Relaxed point defects in Nb9VO25 (I-4)

Each is one defect in a periodic cell, named by the atoms that it adds and removes. Nearby atoms may have rearranged, and its site needn't be the most stable one. Unless it was free, the lattice is the bulk crystal's, which may come from another functional.

O in place of one V atom (Nb27O76V2, charge +1), loosely relaxed in r2SCAN:
105
Lattice="0 0 -11.4544 7.895 -7.895 -5.7272 -7.895 -7.895 -5.7272" pbc="T T T"
Nb -0.002 -15.773 -19.095
O 0.801 -13.96 -19.083
Nb 1.685 -12.336 -19.107
O -0.192 -11.392 -19.101
Nb -1.831 -10.637 -19.098
O -2.853 -12.327 -19.022
O 4.449 -10.607 -17.265
O 1.81 -11.807 -17.205
O -2.322 -10.366 -17.176
Nb 2.691 -9.774 -17.176
Nb -4.377 -9.384 -17.172
O 0.779 -9.084 -17.199
O -5.999 -8.541 -17.17
O 3.362 -8.065 -17.129
Nb -0.002 -15.683 -15.288
O 0.73 -13.91 -15.264
Nb 1.8 -12.348 -15.26
O -0.159 -11.334 -15.3
Nb -1.79 -10.621 -15.283
O 2.478 -10.237 -15.273
O -3.936 -9.649 -15.271
O -1.209 -8.677 -15.28
O 1.19 -7.059 -15.278
O 3.924 -6.099 -15.265
O -2.45 -5.566 -15.268
O -2.801 -12.345 -15.242
V -0.005 -7.857 -14.367
O -4.453 -5.094 -13.462
Nb -4.447 -9.575 -13.363
O 0.786 -9.058 -13.408
O -6.049 -8.689 -13.358
O -0.793 -6.686 -13.399
O -1.757 -3.954 -13.371
O 1.782 -11.798 -13.343
O 4.412 -10.645 -13.346
O -2.275 -10.317 -13.333
Nb 2.716 -9.7 -13.34
O 3.431 -8.037 -13.342
O -3.437 -7.735 -13.299
O 6.063 -7.057 -13.318
Nb 4.428 -6.206 -13.341
Nb -2.731 -6.065 -13.33
O 2.261 -5.471 -13.326
Nb -0.006 -15.777 -11.473
O 0.668 -13.903 -11.462
O -2.731 -12.459 -11.475
Nb 1.631 -12.321 -11.458
O -0.171 -11.275 -11.476
Nb -1.929 -10.804 -11.455
O -2.512 -5.539 -11.473
Nb 1.881 -4.951 -11.457
O 0.121 -4.521 -11.472
Nb -1.673 -3.439 -11.458
O 2.682 -3.32 -11.461
O 2.441 -10.174 -11.44
O -3.887 -9.714 -11.449
O 3.826 -6.126 -11.437
O -0.719 -1.878 -11.428
O -0.99 -8.586 -11.343
O 1.068 -7.631 -11.249
O 0.146 -8.343 -10.674
O 0.511 -9.243 -9.742
O 1.731 -11.746 -9.556
O -6 -8.575 -9.552
O -3.275 -7.81 -9.605
O 6.019 -7.129 -9.575
O 2.271 -5.429 -9.564
O -1.813 -3.951 -9.552
O 4.504 -10.626 -9.531
O -2.321 -10.434 -9.545
Nb 2.882 -9.778 -9.534
Nb -4.416 -9.464 -9.538
O 3.381 -8.039 -9.51
O -0.711 -6.543 -9.518
Nb 4.415 -6.203 -9.542
Nb -2.443 -6.137 -9.526
O -4.461 -5.185 -9.544
O 0.001 -0.08 -9.548
O 2.373 -10.169 -7.671
O -1.172 -8.717 -7.656
Nb 1.784 -5.15 -7.656
O -0.836 -1.82 -7.664
O -3.92 -9.632 -7.623
O 1.218 -7.109 -7.62
O 3.901 -6.143 -7.631
O -2.527 -5.514 -7.612
O 0.14 -4.413 -7.611
O 2.796 -3.465 -7.644
Nb -1.711 -3.422 -7.644
V 0 -7.888 -6.704
O -0.809 -6.682 -5.8
O -3.381 -7.695 -5.721
O 6.001 -7.208 -5.746
Nb 4.368 -6.369 -5.74
Nb -2.729 -5.969 -5.704
O 2.325 -5.4 -5.731
O -4.509 -5.137 -5.672
O -1.802 -3.938 -5.715
O 0.02 -0.145 -5.722
O 0.183 -4.462 -3.854
Nb 1.898 -5.096 -3.829
Nb -1.53 -3.453 -3.799
O 2.777 -3.405 -3.765
O -0.725 -1.845 -3.805
O 0.012 -0.134 -1.918

O in place of one V atom (Nb27O76V2, charge -1), loosely relaxed in r2SCAN:
105
Lattice="0 0 -11.4544 7.895 -7.895 -5.7272 -7.895 -7.895 -5.7272" pbc="T T T"
O -0.038 -15.705 -21.009
O -2.728 -12.306 -19.164
O 0.83 -13.956 -19.122
Nb 1.715 -12.349 -19.101
O -0.128 -11.345 -19.053
Nb -1.763 -10.586 -19.122
O 0.849 -9.082 -17.27
O 0.02 -15.662 -17.182
O 1.816 -11.837 -17.172
O -2.344 -10.4 -17.197
Nb 2.808 -9.811 -17.17
Nb -4.445 -9.684 -17.205
O -6.007 -8.614 -17.205
O 3.427 -8.08 -17.201
Nb -7.803 -7.905 -17.187
O 4.539 -10.651 -17.11
O 0.756 -13.935 -15.261
Nb 1.514 -12.297 -15.258
O -0.186 -11.288 -15.333
Nb -1.915 -10.667 -15.279
O 2.46 -10.186 -15.266
O -3.918 -9.701 -15.258
O -1.179 -8.698 -15.272
O 3.964 -6.125 -15.307
O -2.483 -5.57 -15.283
O -2.754 -12.346 -15.178
O 1.206 -7.103 -15.229
V 0 -7.922 -14.323
O -0.034 -15.653 -13.371
O 1.738 -11.801 -13.371
O 4.444 -10.685 -13.424
Nb -4.437 -9.562 -13.35
O 0.773 -9.12 -13.376
O -6.075 -8.716 -13.372
O 3.483 -8.037 -13.362
Nb 7.877 -7.897 -13.359
O -3.465 -7.729 -13.372
O 6.058 -7.08 -13.355
O -0.811 -6.741 -13.355
Nb 4.457 -6.156 -13.394
O 2.376 -5.358 -13.414
O -4.427 -5.135 -13.396
O -1.778 -3.985 -13.355
O -2.261 -10.279 -13.329
Nb 2.73 -9.68 -13.339
Nb -2.714 -6.082 -13.341
O -2.673 -12.412 -11.458
Nb 1.716 -12.329 -11.461
O -0.114 -11.234 -11.462
Nb -1.857 -10.766 -11.464
O 2.516 -10.222 -11.471
O 1.435 -7.177 -11.505
O 3.976 -6.036 -11.469
O -2.557 -5.577 -11.455
Nb 1.775 -5.433 -11.489
Nb -1.561 -3.493 -11.462
O 2.703 -3.42 -11.474
O -0.658 -1.884 -11.481
O 0.744 -13.893 -11.436
O -3.855 -9.626 -11.449
O 0.089 -4.624 -11.41
O -1.499 -8.317 -11.224
O -0.512 -7.831 -10.555
O -0.79 -6.784 -9.831
O 1.818 -11.838 -9.556
O 4.451 -10.655 -9.568
O -2.264 -10.318 -9.567
O 6.053 -7.123 -9.589
Nb 4.411 -6.312 -9.56
Nb -4.425 -9.577 -9.549
Nb 2.473 -9.634 -9.533
O -6.05 -8.682 -9.54
O 3.395 -7.983 -9.51
O -3.483 -7.698 -9.488
Nb -2.92 -5.975 -9.532
O 2.358 -5.344 -9.542
O -4.524 -5.077 -9.503
O -1.767 -4.028 -9.547
O 0.75 -9.311 -9.388
O -3.901 -9.691 -7.66
O 1.171 -7.053 -7.676
O -2.387 -5.627 -7.67
Nb 1.842 -5.136 -7.679
O 0.192 -4.388 -7.686
O 2.585 -10.282 -7.614
O -1.224 -8.647 -7.609
O 3.953 -6.1 -7.63
Nb -1.691 -3.459 -7.643
O -0.81 -1.823 -7.629
O 2.838 -3.438 -7.543
V 0.032 -7.887 -6.705
O -4.439 -5.164 -5.824
O -1.779 -3.979 -5.758
O -3.403 -7.756 -5.704
O 6.035 -7.21 -5.746
O -0.756 -6.696 -5.74
Nb 4.431 -6.361 -5.748
Nb -2.698 -6.117 -5.725
O 2.314 -5.443 -5.746
Nb 1.81 -5.161 -3.858
O 2.806 -3.431 -3.891
O 0.171 -4.442 -3.831
Nb -1.794 -3.461 -3.832
O -0.778 -1.854 -3.825
Nb -0.016 -0.09 -3.816

O in place of one V atom (Nb27O76V2, charge -3), loosely relaxed in r2SCAN:
105
Lattice="0 0 -11.4544 7.895 -7.895 -5.7272 -7.895 -7.895 -5.7272" pbc="T T T"
O 0.806 -13.971 -19.098
Nb 1.698 -12.339 -19.081
O -0.18 -11.381 -19.115
Nb -1.837 -10.644 -19.119
O -2.8 -12.347 -19.025
O 1.769 -11.823 -17.192
O 4.432 -10.633 -17.246
O -2.33 -10.359 -17.184
Nb -4.498 -9.632 -17.184
O 0.759 -9.093 -17.19
O -6.075 -8.668 -17.19
Nb 2.706 -9.674 -17.132
O 3.415 -8.034 -17.13
Nb 0.009 -15.734 -15.28
O -2.796 -12.31 -15.287
Nb 1.804 -12.347 -15.263
O -0.166 -11.345 -15.27
Nb -1.804 -10.615 -15.289
O 2.487 -10.219 -15.264
O -3.967 -9.677 -15.286
O 1.172 -7.069 -15.266
O 3.913 -6.088 -15.258
O -2.468 -5.627 -15.27
O 0.836 -13.972 -15.244
O -1.213 -8.665 -15.238
V 0.006 -7.871 -14.327
O 4.443 -10.646 -13.417
O -2.385 -10.402 -13.401
Nb -4.453 -9.627 -13.378
O 0.813 -9.08 -13.418
O -6.059 -8.674 -13.37
O 3.481 -8.055 -13.364
O -3.491 -7.741 -13.373
O 6.073 -7.071 -13.392
O -0.763 -6.689 -13.351
Nb 4.439 -6.215 -13.364
O 2.292 -5.45 -13.352
O -4.446 -5.117 -13.406
O -1.767 -3.99 -13.372
O 1.795 -11.809 -13.343
Nb 2.732 -9.705 -13.301
Nb -2.713 -6.11 -13.346
O -2.742 -12.337 -11.455
O -0.096 -11.202 -11.464
Nb -1.785 -10.347 -11.466
O 2.567 -10.221 -11.451
O -1.569 -8.612 -11.485
O -2.515 -5.574 -11.477
Nb 1.764 -5.266 -11.466
O 0.093 -4.604 -11.459
Nb -1.722 -3.462 -11.462
O 0.72 -13.935 -11.447
Nb 1.562 -12.264 -11.436
O -4.01 -9.728 -11.448
O 3.95 -6.116 -11.444
O 2.679 -3.48 -11.415
O -0.755 -1.91 -11.446
O 1.703 -7.271 -11.267
O 0.595 -8.058 -10.858
O 0.962 -8.915 -9.783
O 4.427 -10.74 -9.553
O -6.087 -8.703 -9.55
O -4.428 -5.111 -9.566
O -1.803 -3.968 -9.555
O -0.077 -0.13 -9.551
O 1.747 -11.773 -9.527
O -2.359 -10.436 -9.524
Nb 2.767 -9.681 -9.483
Nb -4.411 -9.48 -9.537
O 3.627 -8.083 -9.466
O -3.435 -7.801 -9.473
O 6.109 -6.987 -9.52
Nb -2.452 -6.171 -9.541
Nb 4.446 -6.178 -9.536
O 2.334 -5.377 -9.519
O -0.75 -6.519 -9.403
O -1.176 -8.733 -7.667
Nb 1.782 -5.205 -7.667
O 2.417 -10.177 -7.626
O -3.954 -9.723 -7.615
O 1.243 -7.132 -7.574
O 3.91 -6.091 -7.635
O -2.582 -5.54 -7.61
O 0.13 -4.468 -7.629
Nb -1.713 -3.474 -7.632
O 2.703 -3.444 -7.626
O -0.8 -1.87 -7.619
Nb 0.014 -0.015 -7.649
V -0.026 -7.903 -6.706
O -0.857 -6.731 -5.811
Nb 7.856 -7.873 -5.744
O -3.496 -7.755 -5.745
O 6.032 -7.134 -5.737
Nb -2.858 -6.058 -5.726
Nb 4.46 -6.1 -5.73
O 2.33 -5.385 -5.729
O -4.536 -5.135 -5.659
O -1.811 -3.985 -5.73
O -0.086 -0.09 -5.73
O 0.154 -4.437 -3.853
Nb 1.854 -5.081 -3.835
Nb -1.684 -3.452 -3.821
O -0.856 -1.825 -3.838
O 2.763 -3.432 -3.75
O -0.075 -0.151 -1.913

O in place of one V atom (Nb27O76V2, charge -5), loosely relaxed in r2SCAN:
105
Lattice="0 0 -11.4544 7.895 -7.895 -5.7272 -7.895 -7.895 -5.7272" pbc="T T T"
O -0.036 -15.627 -21.018
O 0.888 -13.996 -19.061
O -2.837 -12.393 -19.071
Nb 1.834 -12.401 -19.072
O -0.128 -11.464 -19.054
Nb -1.779 -10.729 -19.106
O 0.844 -9.003 -17.634
O 0.025 -15.745 -17.2
O 1.892 -11.855 -17.18
O -2.359 -10.509 -17.176
Nb -4.457 -9.733 -17.187
Nb 2.675 -9.641 -17.192
O -6.013 -8.63 -17.175
O 3.426 -7.997 -17.207
O 4.539 -10.479 -17.088
O -1.141 -8.719 -15.392
O 1.228 -7.13 -15.417
O 0.84 -13.981 -15.301
O -2.699 -12.411 -15.262
Nb 1.832 -12.417 -15.262
O -0.114 -11.366 -15.311
Nb -1.788 -10.713 -15.294
O 2.448 -10.186 -15.294
O -3.91 -9.742 -15.278
O 3.958 -6.131 -15.277
O -2.382 -5.609 -15.259
V 0.047 -7.91 -14.48
O -0.675 -6.653 -13.55
O 0.776 -9.088 -13.47
O -3.419 -7.743 -13.536
O -0.019 -15.614 -13.377
O 4.437 -10.614 -13.356
O -2.265 -10.37 -13.389
Nb -4.391 -9.54 -13.382
O -6.07 -8.746 -13.422
O 3.411 -8.07 -13.368
Nb 4.4 -6.242 -13.361
O 2.283 -5.479 -13.391
O -4.359 -5.242 -13.445
O 1.818 -11.803 -13.34
Nb 2.681 -9.731 -13.323
O 6.039 -7.117 -13.325
O -1.803 -3.995 -13.321
Nb -2.562 -6.171 -13.171
O -2.694 -12.299 -11.463
Nb -1.746 -10.516 -11.455
O 2.652 -3.448 -11.472
O -0.673 -1.842 -11.453
O 0.792 -13.897 -11.433
Nb 1.754 -12.34 -11.422
O -0.09 -11.238 -11.428
O 2.406 -10.145 -11.424
O -3.899 -9.552 -11.444
O -1.304 -8.626 -11.434
O -1.887 -7.364 -11.396
O 3.897 -6.145 -11.45
Nb 1.664 -5.484 -11.44
O -2.703 -5.323 -11.392
O 0.028 -4.58 -11.408
Nb -1.697 -3.442 -11.414
O 1.268 -7.188 -11.313
O 4.435 -10.631 -9.581
O 6.045 -7.148 -9.606
O 1.781 -11.771 -9.51
O -2.323 -10.471 -9.546
Nb 2.428 -9.601 -9.468
Nb -4.394 -9.531 -9.52
O -6.075 -8.742 -9.523
O 3.433 -8.039 -9.462
Nb 4.413 -6.275 -9.549
Nb -2.428 -6.247 -9.533
O 2.385 -5.284 -9.54
O -4.395 -5.207 -9.457
O -1.751 -4.022 -9.5
O -3.489 -7.754 -9.281
O 0.805 -9.023 -8.951
O -0.808 -6.805 -8.91
Nb 1.864 -5.077 -7.661
O -0.828 -1.827 -7.679
Nb -0.015 -0.032 -7.702
O 2.703 -10.331 -7.602
O -3.961 -9.791 -7.628
O -1.442 -8.853 -7.573
O 1.471 -6.951 -7.625
O 4.014 -6.063 -7.636
O -2.586 -5.476 -7.577
O 0.204 -4.332 -7.619
Nb -1.729 -3.498 -7.61
O 2.921 -3.416 -7.547
V 0.002 -7.87 -7.291
O -0.77 -6.796 -6.133
Nb -7.826 -7.931 -5.788
O -3.408 -7.762 -5.717
O 6.063 -7.12 -5.726
Nb -2.633 -6.149 -5.696
Nb 4.505 -6.147 -5.733
O 2.388 -5.333 -5.725
O -4.427 -5.152 -5.653
O -1.747 -3.957 -5.709
Nb -0.012 -0.058 -3.869
Nb 1.844 -5.109 -3.839
O 0.184 -4.43 -3.838
Nb -1.817 -3.466 -3.783
O 2.803 -3.431 -3.831
O -0.795 -1.854 -3.742

O in place of one V atom (Nb27O76V2, charge -2, atomic moments summing to 0.9 μB), loosely relaxed in r2SCAN:
105
Lattice="0 0 -11.4544 7.895 -7.895 -5.7272 -7.895 -7.895 -5.7272" pbc="T T T"
O 0.823 -13.975 -19.106
Nb 1.696 -12.332 -19.094
O -0.194 -11.405 -19.125
Nb -1.843 -10.657 -19.122
O -2.833 -12.346 -19.016
O 4.433 -10.632 -17.255
O 1.763 -11.812 -17.207
O -2.318 -10.356 -17.186
Nb 2.694 -9.674 -17.158
Nb -4.458 -9.501 -17.191
O 0.752 -9.093 -17.185
O -6.062 -8.638 -17.196
O 3.404 -8.037 -17.137
Nb 0.018 -15.719 -15.314
O 0.81 -13.96 -15.271
O -2.808 -12.327 -15.297
Nb 1.788 -12.332 -15.278
O -0.175 -11.348 -15.266
Nb -1.81 -10.614 -15.296
O 2.474 -10.218 -15.271
O -3.971 -9.666 -15.293
O 1.173 -7.093 -15.253
O 3.905 -6.089 -15.254
O -2.458 -5.623 -15.263
O -1.208 -8.675 -15.219
V 0.003 -7.874 -14.302
O 4.44 -10.64 -13.412
O -2.391 -10.408 -13.4
Nb -4.453 -9.644 -13.379
O 0.806 -9.077 -13.361
O 3.482 -8.063 -13.38
Nb -7.862 -7.904 -13.405
O -3.494 -7.747 -13.365
O 6.085 -7.063 -13.415
O -0.768 -6.678 -13.353
Nb 4.448 -6.231 -13.355
O -4.441 -5.099 -13.416
O -1.749 -3.991 -13.367
O 1.801 -11.822 -13.348
Nb 2.719 -9.704 -13.321
O -6.056 -8.691 -13.331
Nb -2.724 -6.114 -13.341
O 2.275 -5.501 -13.328
O 0.699 -13.938 -11.465
O -2.725 -12.355 -11.454
Nb 1.538 -12.276 -11.451
O -0.102 -11.214 -11.47
Nb -1.781 -10.33 -11.47
O 2.583 -10.239 -11.457
O -3.989 -9.754 -11.453
O -1.483 -8.602 -11.49
O 7.781 -7.989 -11.469
O -2.507 -5.577 -11.47
Nb 1.836 -5.115 -11.452
Nb -1.72 -3.465 -11.458
O 3.944 -6.14 -11.44
O 0.116 -4.585 -11.442
O 2.691 -3.436 -11.437
O -0.752 -1.909 -11.448
O 1.695 -7.379 -11.315
O 0.638 -7.845 -10.623
O 0.893 -8.936 -9.859
O -6.089 -8.71 -9.596
O -4.447 -5.106 -9.583
O -1.808 -3.964 -9.551
O -0.02 -0.131 -9.565
O 1.738 -11.754 -9.539
O 4.465 -10.738 -9.508
O -2.362 -10.432 -9.531
Nb 2.859 -9.756 -9.518
Nb -4.413 -9.481 -9.547
O 3.564 -8.092 -9.457
O -3.454 -7.798 -9.483
O 6.079 -7.044 -9.487
Nb -2.487 -6.154 -9.527
Nb 4.443 -6.191 -9.528
O 2.293 -5.454 -9.537
O -0.793 -6.514 -9.308
O 2.396 -10.162 -7.654
O -1.181 -8.748 -7.665
Nb 1.764 -5.221 -7.655
O 2.707 -3.468 -7.685
O -3.963 -9.711 -7.62
O 1.239 -7.148 -7.584
O 3.897 -6.09 -7.635
O -2.625 -5.505 -7.602
O 0.125 -4.466 -7.591
Nb -1.716 -3.454 -7.639
O -0.806 -1.858 -7.644
V -0.038 -7.909 -6.707
Nb 7.815 -7.877 -5.776
O -3.466 -7.737 -5.751
O -0.861 -6.725 -5.822
O 6.017 -7.156 -5.747
Nb 4.446 -6.1 -5.731
Nb -2.849 -6.007 -5.718
O 2.33 -5.385 -5.727
O -1.825 -3.972 -5.718
O -4.544 -5.149 -5.622
O 0.165 -4.478 -3.852
Nb 1.884 -5.112 -3.814
Nb -1.59 -3.482 -3.81
O -0.819 -1.845 -3.832
O 2.75 -3.449 -3.716
O -0.021 -0.161 -1.929

O in place of one V atom (Nb27O76V2, charge -4, atomic moments summing to 0.9 μB), loosely relaxed in r2SCAN:
105
Lattice="0 0 -11.4544 7.895 -7.895 -5.7272 -7.895 -7.895 -5.7272" pbc="T T T"
O -0.041 -15.632 -21.019
O 0.895 -13.992 -19.078
O -2.852 -12.374 -19.097
Nb 1.806 -12.382 -19.09
O -0.134 -11.46 -19.054
Nb -1.781 -10.716 -19.102
O 0.833 -9.015 -17.632
O 0.022 -15.715 -17.201
O 1.874 -11.844 -17.186
O -2.358 -10.503 -17.174
Nb -4.44 -9.727 -17.184
Nb 2.629 -9.708 -17.197
O -6.005 -8.633 -17.17
O 3.398 -8.045 -17.203
O 4.512 -10.528 -17.09
O -1.153 -8.705 -15.381
O 1.209 -7.115 -15.404
O 0.849 -13.974 -15.285
Nb 1.834 -12.408 -15.254
O -0.117 -11.364 -15.314
Nb -1.782 -10.699 -15.288
O 2.427 -10.194 -15.288
O -3.906 -9.709 -15.264
O 3.951 -6.149 -15.283
O -2.386 -5.593 -15.267
O -2.717 -12.385 -15.232
V 0.033 -7.896 -14.461
O 0.768 -9.074 -13.461
O -3.426 -7.721 -13.456
O -0.699 -6.65 -13.519
O -4.368 -5.199 -13.462
O -0.023 -15.624 -13.374
O 4.429 -10.606 -13.354
O -2.251 -10.347 -13.375
Nb -4.39 -9.536 -13.375
O -6.07 -8.747 -13.401
O 3.407 -8.059 -13.364
Nb 4.402 -6.23 -13.359
O 2.285 -5.46 -13.394
O 1.819 -11.805 -13.338
Nb 2.679 -9.72 -13.321
O 6.043 -7.098 -13.325
O -1.809 -3.964 -13.334
Nb -2.596 -6.114 -13.243
O -2.691 -12.399 -11.472
Nb -1.835 -10.729 -11.458
O 2.679 -3.442 -11.469
O 0.772 -13.895 -11.434
Nb 1.759 -12.346 -11.425
O -0.12 -11.266 -11.443
O 2.383 -10.145 -11.428
O -3.836 -9.574 -11.446
O -1.164 -8.676 -11.358
O -1.758 -7.516 -11.356
O 3.902 -6.126 -11.449
Nb 1.67 -5.468 -11.441
O -2.603 -5.413 -11.408
O 0.04 -4.557 -11.409
Nb -1.694 -3.436 -11.418
O -0.684 -1.843 -11.447
O 1.263 -7.171 -11.318
O 4.428 -10.613 -9.593
O -2.32 -10.472 -9.553
O 6.052 -7.122 -9.608
Nb 4.42 -6.261 -9.551
O 1.76 -11.762 -9.522
Nb 2.431 -9.585 -9.481
Nb -4.394 -9.532 -9.527
O -6.065 -8.728 -9.546
O 3.435 -8.025 -9.469
Nb -2.419 -6.207 -9.492
O 2.379 -5.278 -9.532
O -4.385 -5.18 -9.486
O -1.756 -4.005 -9.497
O -3.465 -7.735 -9.372
O 0.814 -9.003 -8.946
O -0.792 -6.779 -8.894
Nb 1.863 -5.062 -7.658
O -0.831 -1.811 -7.664
Nb -0.012 -0.015 -7.698
O 2.688 -10.338 -7.615
O -3.96 -9.752 -7.638
O -1.441 -8.845 -7.593
O 1.481 -6.95 -7.603
O 4.011 -6.083 -7.628
O -2.605 -5.469 -7.579
O 0.202 -4.321 -7.618
Nb -1.724 -3.468 -7.608
O 2.934 -3.416 -7.528
V 0.011 -7.862 -7.302
O -0.773 -6.791 -6.139
Nb -7.802 -7.935 -5.784
O -3.401 -7.757 -5.718
O 6.04 -7.186 -5.724
Nb 4.443 -6.314 -5.734
Nb -2.624 -6.146 -5.704
O 2.379 -5.344 -5.722
O -1.754 -3.954 -5.716
O -4.433 -5.163 -5.649
O 2.811 -3.423 -3.851
Nb -0.002 -0.036 -3.869
Nb 1.834 -5.104 -3.841
O 0.179 -4.413 -3.84
Nb -1.814 -3.43 -3.796
O -0.795 -1.831 -3.764

O in place of one V atom (Nb27O76V2, charge +2, atomic moments summing to 0.9 μB), loosely relaxed in r2SCAN:
105
Lattice="0 0 -11.4544 7.895 -7.895 -5.7272 -7.895 -7.895 -5.7272" pbc="T T T"
O 0.818 -14.024 -19.181
Nb 1.617 -12.418 -19.109
O -2.739 -12.303 -19.134
O -0.146 -11.334 -19.124
O 4.44 -10.662 -17.366
O 1.793 -11.806 -17.223
O -2.357 -10.387 -17.195
Nb -4.478 -9.699 -17.201
O 0.88 -9.085 -17.198
O -6.019 -8.608 -17.172
Nb 2.796 -9.775 -17.014
O 3.446 -8.075 -17.017
O -0.166 -11.219 -15.381
O 0.648 -13.913 -15.278
Nb 1.476 -12.306 -15.255
Nb -1.864 -10.514 -15.294
O -3.912 -9.717 -15.263
O -1.192 -8.634 -15.288
O 7.732 -7.961 -15.347
O 3.971 -6.068 -15.293
O -2.465 -5.612 -15.3
O 2.532 -10.277 -15.211
O 1.182 -7.061 -15.195
O -2.681 -12.318 -15.148
V -0.004 -7.869 -14.287
O -6.107 -8.756 -13.483
O 1.676 -11.851 -13.362
Nb -4.462 -9.54 -13.371
O 0.792 -9.117 -13.411
O 3.506 -8.028 -13.384
O -3.544 -7.695 -13.38
Nb 4.465 -6.151 -13.357
Nb -2.79 -6.049 -13.374
O 2.373 -5.392 -13.391
O -4.451 -5.022 -13.447
O -1.721 -4.014 -13.394
O 4.4 -10.703 -13.313
O -2.253 -10.241 -13.337
Nb 2.737 -9.649 -13.344
O 6.082 -7.048 -13.286
O -0.855 -6.746 -13.308
O -2.691 -12.41 -11.502
Nb -1.903 -10.751 -11.474
O 2.427 -10.193 -11.485
O -3.886 -9.625 -11.458
O -7.762 -7.921 -11.529
O 3.956 -6.013 -11.458
O -2.596 -5.557 -11.478
Nb 1.738 -5.45 -11.476
Nb -1.597 -3.493 -11.49
O 2.662 -3.432 -11.468
O -0.716 -1.902 -11.497
O 0.677 -13.906 -11.413
Nb 1.622 -12.334 -11.439
O -0.138 -11.18 -11.404
O 1.385 -7.199 -11.443
O 0.052 -4.636 -11.365
O -1.404 -8.321 -11.198
O -0.502 -7.905 -10.378
O -0.773 -6.789 -9.767
Nb 2.994 -9.751 -9.719
O 3.525 -8.039 -9.676
Nb 7.842 -7.916 -9.708
O -2.288 -10.328 -9.573
O 6.048 -7.12 -9.645
Nb 4.471 -6.135 -9.556
Nb -2.948 -5.96 -9.57
O -1.903 -3.962 -9.576
O 1.802 -11.727 -9.53
O 4.546 -10.694 -9.513
Nb -4.451 -9.499 -9.546
O -6.033 -8.595 -9.52
O -3.401 -7.72 -9.531
O 2.379 -5.383 -9.538
O -4.607 -5.164 -9.545
O 1.375 -9.32 -8.315
Nb -0.078 -0.081 -7.795
Nb -1.819 -10.588 -7.68
O 2.424 -9.971 -7.693
O -3.916 -9.697 -7.662
O -2.455 -5.607 -7.686
Nb 1.841 -5.098 -7.682
O 0.161 -4.407 -7.734
O -1.175 -8.687 -7.638
O 1.167 -7.05 -7.648
O 3.929 -6.195 -7.646
Nb -1.728 -3.495 -7.647
O -0.866 -1.86 -7.617
O 2.845 -3.458 -7.55
V 0.034 -7.909 -6.684
Nb -7.805 -7.92 -5.879
O 6.046 -7.19 -5.812
O -0.801 -6.717 -5.798
Nb 4.45 -6.35 -5.764
O 2.327 -5.461 -5.754
O -4.507 -5.131 -5.756
O -3.442 -7.756 -5.73
Nb -2.781 -6.104 -5.735
O -1.773 -4.005 -5.745
Nb 1.949 -5.14 -3.858
O 2.772 -3.399 -3.885
O -0.743 -1.882 -3.894
O 0.212 -4.491 -3.847
Nb -1.498 -3.556 -3.847
O -0.023 -0.056 -1.979

Nb in place of one O atom (Nb28O74V3, charge +1), loosely relaxed in r2SCAN:
105
Lattice="0 0 -11.4544 7.895 -7.895 -5.7272 -7.895 -7.895 -5.7272" pbc="T T T"
O -0.094 -15.684 -20.987
Nb 1.703 -12.368 -19.067
O -2.753 -12.345 -19.107
O -0.144 -11.354 -19.129
O 0.794 -13.961 -19.044
Nb -3.398 -12.083 -17.178
O 1.752 -11.833 -17.176
O 4.383 -10.75 -17.197
O -2.234 -10.262 -17.202
Nb -4.427 -9.407 -17.195
O 0.802 -9.065 -17.224
O -6.214 -8.933 -17.177
O 3.484 -8.078 -17.161
Nb 2.735 -9.73 -17.147
O 0.789 -13.956 -15.277
Nb 1.709 -12.367 -15.272
O -0.143 -11.349 -15.276
O 2.443 -10.238 -15.274
O -3.97 -9.758 -15.298
O 3.89 -6.098 -15.298
O -2.451 -5.576 -15.257
O -2.754 -12.351 -15.248
Nb -1.751 -10.56 -15.247
O -1.189 -8.636 -15.226
O 1.22 -7.076 -15.195
V 0.02 -7.871 -14.275
O -0.082 -15.705 -13.362
O 1.784 -11.834 -13.359
O 4.439 -10.688 -13.392
O -2.312 -10.35 -13.361
Nb -4.42 -9.581 -13.366
O 0.788 -9.102 -13.372
O -6.049 -8.687 -13.365
O 3.406 -8.099 -13.442
Nb -7.854 -7.918 -13.357
O -3.425 -7.75 -13.407
O 6.042 -7.104 -13.368
Nb 4.4 -6.361 -13.428
O 2.329 -5.303 -13.364
O -4.433 -5.144 -13.374
O -1.782 -3.977 -13.352
Nb 2.716 -9.788 -13.337
O -0.766 -6.665 -13.338
Nb -2.715 -6.086 -13.328
O -2.851 -12.297 -11.455
O -0.166 -11.424 -11.476
Nb -1.826 -10.684 -11.479
O -3.898 -9.618 -11.459
O 3.853 -6.259 -11.465
Nb 1.733 -5.222 -11.501
O 0.226 -4.196 -11.47
O 0.919 -14.041 -11.444
Nb 1.674 -12.381 -11.443
O 2.478 -10.215 -11.446
O -1.187 -8.707 -11.435
O 7.767 -7.83 -11.449
O 1.225 -7.133 -11.427
O -2.47 -5.601 -11.442
Nb -1.708 -3.455 -11.436
O -0.998 -1.754 -11.423
Nb -0.034 -0.044 -11.447
V -0.006 -7.928 -10.502
O 4.436 -10.685 -9.562
O -2.316 -10.355 -9.567
Nb -4.426 -9.581 -9.567
O 0.777 -9.141 -9.571
O -6.05 -8.681 -9.572
O -0.772 -6.682 -9.6
O 2.33 -5.299 -9.578
O -4.432 -5.145 -9.566
O 1.785 -11.847 -9.543
Nb 2.703 -9.782 -9.502
Nb -7.856 -7.915 -9.542
O -3.429 -7.753 -9.455
O 6.038 -7.112 -9.543
Nb 4.398 -6.362 -9.498
Nb -2.709 -6.093 -9.502
O -1.783 -3.985 -9.543
O 3.392 -8.093 -9.443
Nb -1.746 -10.55 -7.711
O -1.171 -8.639 -7.679
Nb 1.816 -5.127 -7.682
O 0.152 -4.417 -7.674
O 2.454 -10.246 -7.619
O -3.972 -9.748 -7.624
O 1.218 -7.07 -7.648
O 3.886 -6.1 -7.627
O -2.452 -5.574 -7.629
Nb -1.676 -3.45 -7.631
O 2.795 -3.435 -7.564
O -0.797 -1.833 -7.635
V 0.026 -7.859 -6.706
O -0.769 -6.678 -5.767
O -4.414 -5.107 -5.751
O -3.399 -7.725 -5.705
O 6.073 -6.983 -5.739
Nb 4.423 -6.22 -5.737
Nb -2.713 -6.015 -5.689
O 2.267 -5.424 -5.741
O -1.777 -3.969 -5.723
Nb 1.809 -5.133 -3.866
O 2.783 -3.434 -3.86
O 0.145 -4.426 -3.843
Nb -1.683 -3.443 -3.791
O -0.793 -1.834 -3.785
